Relaxed point defects in BaBi2O4 (C2/m)

Each is one defect in a periodic cell, named by the atoms that it adds and removes. Nearby atoms may have rearranged, and its site needn't be the most stable one. Unless it was free, the lattice is the bulk crystal's, which may come from another functional.

Ge in place of one Bi atom (Ba8Bi15GeO32, charge +1), loosely relaxed in r2SCAN+rVV10:
56
Lattice="0.4876 -8.8505 -6.0565 -0.4876 -8.8505 6.0565 -9.3063 -2.2126 -6.5615" pbc="T T T"
Ba -3.967 -8.801 -7.974
Bi -7.317 -15.466 -7.62
Bi -7.267 -11.078 -7.645
Bi -7.335 -6.619 -7.631
O -5.239 -11.064 -7.414
O -5.299 -6.648 -7.381
O -7.442 -8.856 -6.981
O -7.409 -13.272 -6.937
O -7.29 -4.425 -6.937
O -7.775 -15.476 -5.499
O -7.729 -11.064 -5.525
O -2.022 -11.061 -5.548
O -7.749 -6.645 -5.501
O -7.772 -2.205 -5.499
O -3.488 -13.414 -5.41
O -3.497 -8.712 -5.38
Bi -1.524 -8.849 -4.955
Bi -8.097 -4.426 -4.965
Bi -8.094 -17.694 -4.92
Bi -8.048 -13.247 -4.883
Bi -8.03 -8.876 -4.916
Ba -4.791 -11.068 -4.79
Ba -4.945 -6.624 -4.76
Ba -4.933 -15.495 -4.739
O -6.315 -17.718 -3.894
O -6.253 -13.249 -3.895
O -6.24 -8.875 -3.916
O -6.396 -4.413 -3.826
O -2.92 -15.507 -2.725
O -2.973 -11.077 -2.674
O -2.896 -6.597 -2.724
O -2.798 -2.217 -2.618
Ba -4.421 -8.861 -1.872
Ba -4.453 -4.474 -1.934
Ba -4.473 -13.26 -1.838
Bi -1.155 -15.425 -1.697
Bi -1.19 -11.075 -1.681
Bi -1.136 -6.71 -1.69
Bi -7.804 -11.079 -1.564
O -5.781 -6.66 -1.31
O -5.781 -11.023 -1.242
Ge -1.815 -2.212 -1.173
O -1.472 -13.32 -1.088
O -1.469 -8.815 -1.097
O -8.007 -8.839 -0.928
O -1.14 -3.907 -0.925
O -1.157 -0.506 -0.931
O -1.789 -15.601 0.318
O -1.772 -6.529 0.323
O -1.828 -11.067 0.365
O -3.98 -13.264 0.798
O -3.969 -8.86 0.778
Bi -1.968 -13.271 1.06
Bi -1.961 -8.865 1.051
Bi -2.009 -4.428 1.099
Ba -5.412 -11.06 1.343

Ge in place of one Bi atom (Ba20Bi39GeO80, charge -1), relaxed in r2SCAN+rVV10:
140
Lattice="9.7939 11.0631 0.505 -9.7939 11.0631 -0.505 -0.9752 -8.8505 12.113" pbc="T T T"
O -1.874 2.207 0.367
O -1.879 6.637 0.373
O -1.896 11.06 0.357
O -1.873 15.484 0.37
O -8.253 11.065 0.566
O -4.029 4.417 0.758
O -4.014 8.855 0.789
O -4.014 13.27 0.781
O 7.915 8.848 0.868
Bi -2.013 4.427 1.043
Bi -2.013 17.691 1.04
O 1.539 4.423 1.063
O 1.535 8.847 1.074
Bi -1.994 8.868 1.066
Bi -1.995 13.255 1.062
O 1.532 13.28 1.076
O 1.536 17.706 1.069
Bi -8.569 8.854 1.159
Ba -5.389 6.637 1.349
O 5.765 6.643 1.256
O 5.762 11.061 1.26
Ba -5.371 11.064 1.37
Bi 7.779 11.06 1.546
Bi 1.226 2.213 1.656
Bi 1.219 6.637 1.653
Bi 1.177 11.063 1.676
Bi 1.219 15.491 1.656
Ba 4.406 4.424 1.845
Ba 4.389 8.853 1.85
Ba 4.389 13.27 1.85
O -6.811 8.852 2.216
O 2.982 2.212 2.718
O 2.977 6.629 2.714
O 2.94 11.063 2.744
O 2.976 15.494 2.717
O -3.446 2.201 3.312
O -3.436 6.614 3.289
O -3.437 15.508 3.288
O -3.362 11.064 3.364
O 6.348 8.857 3.816
Ba -4.856 4.429 4.193
Ba -4.808 8.868 4.191
Ba -4.813 13.257 4.189
Ge -1.828 11.069 4.339
Bi -1.695 2.209 4.388
Bi -1.685 6.658 4.372
Bi -1.686 15.461 4.372
Bi -8.244 6.632 4.491
Ba 4.936 6.631 4.699
Ba 4.901 11.06 4.713
O -6.226 6.646 4.764
O -6.234 11.061 4.751
O -2.041 8.818 4.894
Bi 8.099 8.847 4.893
O -2.044 13.298 4.894
O -2.019 -0.005 4.98
Bi 1.541 -0.001 4.99
O -2.011 4.408 4.972
Bi 1.546 4.431 4.993
Bi 1.538 8.896 5.003
Bi 1.539 13.231 5.004
O -8.394 8.852 5.164
O 3.565 4.416 5.267
O 3.563 8.821 5.259
O 3.564 13.302 5.258
O 7.782 6.646 5.477
O 1.402 2.211 5.667
O 1.404 6.645 5.664
O 1.408 15.482 5.668
O 1.655 11.064 5.768
O -2.455 11.061 6.186
O -2.369 -2.212 6.426
O -2.367 2.203 6.426
O -2.342 6.632 6.419
O -8.729 6.641 6.613
O -4.521 -0.002 6.831
O -4.506 4.426 6.823
O -4.502 8.85 6.821
O 7.451 4.422 6.924
Bi -2.465 8.926 6.991
Bi -2.469 13.194 6.993
Bi -2.499 -0.004 7.099
O 1.056 0 7.115
Bi -2.484 4.438 7.088
O 1.062 4.423 7.115
O 1.056 8.852 7.128
O 1.056 13.277 7.128
Bi -9.056 4.428 7.198
O 5.288 2.21 7.324
O 5.286 6.633 7.329
Ba -5.886 2.216 7.385
Ba -5.861 6.646 7.391
Bi 7.308 6.618 7.593
Bi 0.735 -2.213 7.706
Bi 0.735 2.213 7.703
Bi 0.735 6.636 7.699
Bi 0.761 11.064 7.707
Ba 3.924 -0.002 7.88
Ba 3.928 4.414 7.891
Ba 3.906 8.847 7.893
O -7.304 4.423 8.275
O 2.49 -2.212 8.775
O 2.488 2.209 8.775
O 2.488 6.637 8.774
O 2.466 11.065 8.845
O -3.941 -2.207 9.385
O -3.942 2.208 9.375
O -3.947 6.618 9.399
O -3.925 11.062 9.365
O 5.845 4.438 9.899
Ba -5.355 8.854 10.242
Ba -5.352 0 10.274
Ba -5.357 4.422 10.265
Bi -2.185 2.21 10.438
Bi -2.184 6.628 10.445
Bi -2.178 11.058 10.444
Bi -2.184 -2.21 10.45
Bi -8.735 2.21 10.559
Ba 4.439 2.209 10.746
O -6.728 6.64 10.83
Ba 4.426 6.635 10.757
O -6.721 2.212 10.861
Bi 7.608 4.424 10.945
O -2.497 -4.427 11.034
O -2.492 0 11.042
O -2.49 4.417 11.04
O -2.498 8.847 11.03
Bi 1.049 -4.424 11.055
Bi 1.046 0.012 11.064
Bi 1.042 4.415 11.066
Bi 1.048 8.854 11.061
O -8.872 4.425 11.227
O 3.064 0.004 11.34
O 3.059 4.415 11.341
O 3.064 8.851 11.345
O 7.293 2.209 11.536
O 0.915 -2.212 11.729
O 0.903 2.213 11.74
O 0.919 6.64 11.733
O 0.916 11.065 11.74

Ge in place of one Bi atom (Ba20Bi39GeO80, atomic moments summing to 0.7 μB), relaxed in r2SCAN+rVV10:
140
Lattice="9.7939 11.0631 0.505 -9.7939 11.0631 -0.505 -0.9752 -8.8505 12.113" pbc="T T T"
O -1.878 2.211 0.373
O -1.878 6.637 0.371
O -1.885 11.061 0.365
O -1.88 15.484 0.375
O -8.242 11.065 0.575
O -4.021 4.428 0.777
O -4.011 8.864 0.787
O -4.011 13.261 0.789
O 7.918 8.849 0.882
Bi -2.002 4.424 1.044
Bi -2.004 17.698 1.047
O 1.541 4.421 1.077
O 1.525 8.85 1.089
Bi -1.99 8.857 1.057
Bi -1.99 13.265 1.061
O 1.525 13.282 1.09
O 1.541 17.709 1.077
Bi -8.568 8.857 1.164
Ba -5.387 6.649 1.343
O 5.771 6.635 1.284
O 5.765 11.063 1.285
Ba -5.37 11.062 1.364
Bi 7.783 11.063 1.557
Bi 1.226 2.209 1.668
Bi 1.221 6.633 1.67
Bi 1.189 11.066 1.693
Bi 1.221 15.498 1.669
Ba 4.406 4.414 1.846
Ba 4.386 8.851 1.862
Ba 4.388 13.277 1.861
O -6.811 8.855 2.227
O 2.983 2.208 2.732
O 2.98 6.623 2.725
O 2.956 11.065 2.741
O 2.979 15.503 2.727
O -3.44 2.219 3.323
O -3.444 6.681 3.326
O -3.444 15.445 3.326
O -3.375 11.064 3.448
O 6.354 8.843 3.829
Ba -4.86 4.438 4.187
Ba -4.888 8.841 4.214
Ba -4.891 13.287 4.215
Bi -1.685 2.224 4.384
Bi -1.69 6.705 4.379
Bi -1.69 15.422 4.378
Bi -8.264 6.627 4.505
Ge -2.055 11.067 4.634
Ba 4.931 6.627 4.692
Ba 4.91 11.063 4.704
O -6.246 6.632 4.786
O -6.238 11.064 4.772
Bi 8.108 8.837 4.889
O -1.998 -0.002 4.97
Bi 1.536 0.002 5.009
Bi 1.528 4.439 5.009
O -1.983 4.466 4.956
Bi 1.534 8.881 5
O -1.995 8.995 4.984
O -1.997 13.127 4.984
Bi 1.533 13.251 5.001
O -8.383 8.849 5.176
O 3.546 4.433 5.29
O 3.559 8.828 5.269
O 3.558 13.3 5.267
O 7.809 6.594 5.461
O 1.411 2.217 5.68
O 1.385 6.647 5.675
O 1.541 11.065 5.722
O 1.387 15.484 5.677
O -2.362 -2.235 6.419
O -2.363 2.23 6.418
O -2.372 6.695 6.402
O -2.579 11.062 6.407
O -8.749 6.635 6.627
O -4.506 -0.001 6.818
O -4.5 4.439 6.81
O -4.531 8.822 6.839
O 7.423 4.364 6.907
Bi -2.488 -0.002 7.085
O 1.05 0.002 7.127
O 1.044 4.431 7.13
Bi -2.482 4.451 7.073
Bi -2.515 8.871 7.11
O 1.055 8.856 7.128
Bi -2.518 13.253 7.112
O 1.056 13.275 7.128
Bi -9.065 4.415 7.211
O 5.262 2.241 7.344
O 5.292 6.624 7.316
Ba -5.872 2.216 7.388
Ba -5.899 6.626 7.417
Bi 7.31 6.609 7.578
Bi 0.731 -2.212 7.715
Bi 0.729 2.215 7.715
Bi 0.725 6.65 7.714
Bi 0.747 11.066 7.707
Ba 3.919 0 7.906
Ba 3.892 4.435 7.92
Ba 3.919 8.849 7.898
O -7.311 4.411 8.284
O 2.48 -2.212 8.79
O 2.477 2.211 8.792
O 2.48 6.65 8.784
O 2.476 11.067 8.81
O -3.931 -2.214 9.378
O -3.932 2.213 9.373
O -3.928 6.64 9.379
O -3.93 11.065 9.385
O 5.865 4.423 9.883
Ba -5.35 0.002 10.265
Ba -5.346 4.419 10.27
Ba -5.364 8.855 10.263
Bi -2.179 -2.214 10.449
Bi -2.18 2.212 10.446
Bi -2.178 6.636 10.454
Bi -2.176 11.063 10.456
Bi -8.734 2.214 10.566
Ba 4.431 2.214 10.769
O -6.728 6.634 10.833
Ba 4.434 6.639 10.767
O -6.718 2.213 10.865
O -2.496 -4.429 11.035
O -2.492 -0.002 11.039
O -2.491 4.424 11.043
Bi 7.616 4.422 10.956
O -2.499 8.85 11.038
Bi 1.046 -4.424 11.069
Bi 1.036 0.009 11.08
Bi 1.035 4.421 11.081
Bi 1.049 8.854 11.068
O -8.87 4.426 11.239
O 3.057 0.005 11.349
O 3.056 4.425 11.347
O 3.067 8.853 11.344
O 7.294 2.21 11.547
O 0.917 -2.211 11.746
O 0.915 6.641 11.745
O 0.923 11.066 11.746
O 0.895 2.216 11.765

Ge in place of one Bi atom (Ba8Bi15GeO32, charge +1), loosely relaxed in HSE06:
56
Lattice="0.4876 -8.8505 -6.0565 -0.4876 -8.8505 6.0565 -9.3063 -2.2126 -6.5615" pbc="T T T"
Ba -4.015 -8.792 -7.966
Bi -7.34 -15.467 -7.565
Bi -7.289 -11.077 -7.594
Bi -7.362 -6.621 -7.584
O -5.272 -11.065 -7.39
O -5.335 -6.64 -7.36
O -7.475 -8.859 -6.956
O -7.448 -13.271 -6.915
O -7.351 -4.423 -6.928
O -7.765 -15.475 -5.46
O -7.719 -11.064 -5.488
O -1.982 -11.063 -5.536
O -7.744 -6.641 -5.47
O -7.771 -2.207 -5.471
O -3.452 -13.422 -5.435
O -3.461 -8.705 -5.41
Bi -1.493 -8.851 -5.016
Bi -8.069 -17.697 -4.902
Bi -8.017 -13.246 -4.859
Bi -8.005 -8.873 -4.896
Bi -8.064 -4.425 -4.936
Ba -4.752 -11.066 -4.796
Ba -4.91 -6.628 -4.766
Ba -4.891 -15.494 -4.746
O -6.199 -8.874 -3.956
O -6.272 -17.713 -3.942
O -6.209 -13.247 -3.93
O -6.338 -4.414 -3.868
O -2.958 -15.509 -2.682
O -2.94 -6.601 -2.682
O -3.019 -11.075 -2.63
O -2.856 -2.22 -2.572
Ba -4.463 -8.861 -1.864
Ba -4.492 -4.484 -1.921
Ba -4.503 -13.261 -1.838
Bi -1.178 -15.404 -1.726
Bi -1.221 -11.074 -1.712
Bi -1.162 -6.73 -1.723
Bi -7.827 -11.075 -1.52
O -5.815 -6.66 -1.288
O -5.813 -11.028 -1.22
Ge -1.839 -2.213 -1.17
O -1.482 -13.315 -1.119
O -1.479 -8.82 -1.128
O -1.16 -3.893 -0.961
O -1.179 -0.524 -0.971
O -8.034 -8.837 -0.902
O -1.734 -15.606 0.289
O -1.779 -11.068 0.346
O -1.714 -6.523 0.293
O -3.948 -13.261 0.772
O -3.933 -8.865 0.754
Bi -1.951 -13.264 1.012
Bi -1.939 -8.872 1.003
Bi -1.975 -4.427 1.041
Ba -5.39 -11.058 1.341

Ge in place of one Bi atom (Ba8Bi15GeO32, atomic moments summing to 0.7 μB), loosely relaxed in HSE06:
56
Lattice="0.4876 -8.8505 -6.0565 -0.4876 -8.8505 6.0565 -9.3063 -2.2126 -6.5615" pbc="T T T"
Ba -3.946 -8.851 -7.907
Bi -7.314 -11.066 -7.551
Bi -7.319 -6.607 -7.564
Bi -7.322 -15.486 -7.546
O -5.305 -11.064 -7.319
O -5.307 -6.653 -7.333
O -7.472 -13.275 -6.898
O -7.474 -8.847 -6.927
O -7.319 -4.424 -6.879
O -1.561 -11.069 -5.728
O -7.76 -6.632 -5.458
O -7.755 -2.214 -5.46
O -7.774 -15.49 -5.444
O -7.763 -11.059 -5.45
O -3.517 -13.309 -5.3
O -3.512 -8.823 -5.307
Bi -1.506 -8.868 -5.078
Bi -8.056 -17.712 -4.879
Bi -8.075 -13.271 -4.853
Bi -8.049 -8.846 -4.88
Bi -8.041 -4.42 -4.886
Ba -4.887 -15.501 -4.712
Ba -4.864 -11.065 -4.728
Ba -4.877 -6.625 -4.735
O -6.275 -17.723 -3.895
O -6.3 -13.272 -3.86
O -6.274 -8.845 -3.889
O -6.298 -4.416 -3.843
O -3.008 -15.517 -2.695
O -3.001 -11.066 -2.704
O -3.004 -6.602 -2.702
O -2.937 -2.221 -2.595
Ba -4.432 -13.28 -1.856
Ba -4.412 -8.838 -1.864
Ba -4.435 -4.435 -1.842
Bi -1.235 -15.543 -1.71
Bi -1.227 -11.066 -1.715
Bi -1.234 -6.582 -1.709
Bi -7.789 -11.087 -1.507
Ge -1.595 -2.214 -1.455
O -5.78 -11.038 -1.25
O -5.801 -6.646 -1.247
O -1.507 -17.858 -1.122
O -1.494 -13.31 -1.14
O -1.497 -8.825 -1.141
O -1.507 -4.284 -1.115
O -7.981 -8.852 -0.871
O -1.847 -15.54 0.314
O -1.832 -11.067 0.32
O -1.853 -6.595 0.314
O -3.967 -13.268 0.736
O -3.964 -8.861 0.74
Bi -1.958 -13.28 0.964
Bi -1.956 -8.85 0.964
Bi -1.997 -4.417 0.985
Ba -5.339 -11.065 1.333

Ge in place of one Bi atom (Ba8Bi15GeO32, charge -1), relaxed in HSE06:
56
Lattice="0.4876 -8.8505 -6.0565 -0.4876 -8.8505 6.0565 -9.3063 -2.2126 -6.5615" pbc="T T T"
Ba -3.888 -8.885 -7.916
Bi -7.308 -6.601 -7.555
Bi -7.314 -15.478 -7.542
Bi -7.327 -11.065 -7.546
O -5.322 -11.063 -7.303
O -5.3 -6.685 -7.326
O -7.492 -13.272 -6.901
O -7.492 -8.843 -6.919
O -7.214 -4.427 -6.829
O -1.445 -11.067 -5.931
O -7.766 -6.634 -5.451
O -7.774 -15.489 -5.44
O -7.776 -11.054 -5.443
O -7.77 -2.217 -5.449
O -3.511 -13.276 -5.306
O -3.506 -8.859 -5.311
Bi -1.48 -8.931 -5.165
Bi -8.062 -17.705 -4.877
Bi -8.069 -8.843 -4.873
Bi -8.029 -4.428 -4.872
Bi -8.109 -13.273 -4.846
Ba -4.871 -15.475 -4.69
Ba -4.88 -11.066 -4.712
Ba -4.857 -6.652 -4.723
O -6.283 -17.715 -3.888
O -6.29 -8.843 -3.877
O -6.332 -13.269 -3.836
O -6.301 -4.429 -3.809
O -3.044 -15.465 -2.677
O -3.026 -11.068 -2.699
O -3.039 -6.652 -2.685
O -2.952 -2.216 -2.643
Ba -4.375 -4.403 -1.853
Ba -4.447 -13.278 -1.819
Ba -4.413 -8.839 -1.833
Bi -1.257 -15.51 -1.7
Bi -1.255 -11.07 -1.691
Bi -1.252 -6.618 -1.699
Ge -1.388 -2.209 -1.738
Bi -7.789 -11.102 -1.491
O -1.579 -17.676 -1.187
O -5.782 -11.026 -1.238
O -5.798 -6.629 -1.228
O -1.578 -4.463 -1.181
O -1.553 -13.267 -1.1
O -1.546 -8.869 -1.103
O -7.961 -8.856 -0.862
O -1.86 -11.067 0.347
O -1.814 -15.494 0.357
O -1.812 -6.641 0.357
O -3.988 -13.283 0.774
O -3.985 -8.844 0.774
Bi -1.972 -4.354 0.896
Bi -1.974 -13.275 1.008
Bi -1.971 -8.857 1.006
Ba -5.334 -11.064 1.362
